Relaxed crystal structures

YMn6Sn6 (P6/mmm), relaxed in r2SCAN:
{"group": "P6/mmm", "cell": {"a": 5.682, "c": 9.141}, "sites": [["Y", "1a", 0, 0, 0], ["Mn", "6i", 0.5, 0, 0.247], ["Sn", "2c", "1/3", "2/3", 0], ["Sn", "2d", "1/3", "2/3", 0.5], ["Sn", "2e", 0, 0, 0.3358]]}

MgMn6Ge6 (P6/mmm), relaxed in r2SCAN:
{"group": "P6/mmm", "cell": {"a": 5.144, "c": 8.106}, "sites": [["Mg", "1a", 0, 0, 0], ["Mn", "6i", 0.5, 0, 0.2516], ["Ge", "2c", "1/3", "2/3", 0], ["Ge", "2d", "1/3", "2/3", 0.5], ["Ge", "2e", 0, 0, 0.3341]]}

LiMn6Sb6 (P-62m), relaxed in r2SCAN:
{"group": "P-62m", "cell": {"a": 7.34, "c": 5.815}, "sites": [["Li", "1a", 0, 0, 0], ["Mn", "6i", 0.6665, 0, 0.2536], ["Sb", "3f", 0.3496, 0, 0], ["Sb", "1b", 0, 0, 0.5], ["Sb", "2d", "1/3", "2/3", 0.5]]}

Mn6NiSb6 (P-62m), relaxed in r2SCAN:
{"group": "P-62m", "cell": {"a": 7.241, "c": 5.787}, "sites": [["Ni", "1a", 0, 0, 0], ["Mn", "6i", 0.6692, 0, 0.2525], ["Sb", "3f", 0.3476, 0, 0], ["Sb", "1b", 0, 0, 0.5], ["Sb", "2d", "1/3", "2/3", 0.5]]}

LiMn6Bi6 (P-62m), relaxed in r2SCAN:
{"group": "P-62m", "cell": {"a": 7.621, "c": 5.995}, "sites": [["Li", "1a", 0, 0, 0], ["Mn", "6i", 0.6679, 0, 0.2536], ["Bi", "3f", 0.3498, 0, 0], ["Bi", "1b", 0, 0, 0.5], ["Bi", "2d", "1/3", "2/3", 0.5]]}

Mn6CuBi6 (P-62m), relaxed in r2SCAN:
{"group": "P-62m", "cell": {"a": 7.577, "c": 6.01}, "sites": [["Cu", "1a", 0, 0, 0], ["Mn", "6i", 0.6737, 0, 0.2532], ["Bi", "3f", 0.3529, 0, 0], ["Bi", "1b", 0, 0, 0.5], ["Bi", "2d", "1/3", "2/3", 0.5]]}

MgMn6Sn6 (P6/mmm), relaxed in r2SCAN:
{"group": "P6/mmm", "cell": {"a": 5.631, "c": 9.254}, "sites": [["Mg", "1a", 0, 0, 0], ["Mn", "6i", 0.5, 0, 0.2495], ["Sn", "2c", "1/3", "2/3", 0], ["Sn", "2d", "1/3", "2/3", 0.5], ["Sn", "2e", 0, 0, 0.3256]]}

Mn6ZnBi6 (P-62m), relaxed in r2SCAN:
{"group": "P-62m", "cell": {"a": 7.645, "c": 6.051}, "sites": [["Zn", "1a", 0, 0, 0], ["Mn", "6i", 0.6732, 0, 0.256], ["Bi", "3f", 0.3582, 0, 0], ["Bi", "1b", 0, 0, 0.5], ["Bi", "2d", "1/3", "2/3", 0.5]]}

Mn6PdBi6 (P-62m), relaxed in r2SCAN:
{"group": "P-62m", "cell": {"a": 7.579, "c": 6.128}, "sites": [["Pd", "1a", 0, 0, 0], ["Mn", "6i", 0.6754, 0, 0.2534], ["Bi", "3f", 0.3615, 0, 0], ["Bi", "1b", 0, 0, 0.5], ["Bi", "2d", "1/3", "2/3", 0.5]]}

LiMn6Bi6 (P-62m), relaxed in PBE:
{"group": "P-62m", "cell": {"a": 7.617, "c": 5.755}, "sites": [["Li", "1a", 0, 0, 0], ["Mn", "6i", 0.6702, 0, 0.2526], ["Bi", "3f", 0.3519, 0, 0], ["Bi", "1b", 0, 0, 0.5], ["Bi", "2d", "1/3", "2/3", 0.5]]}
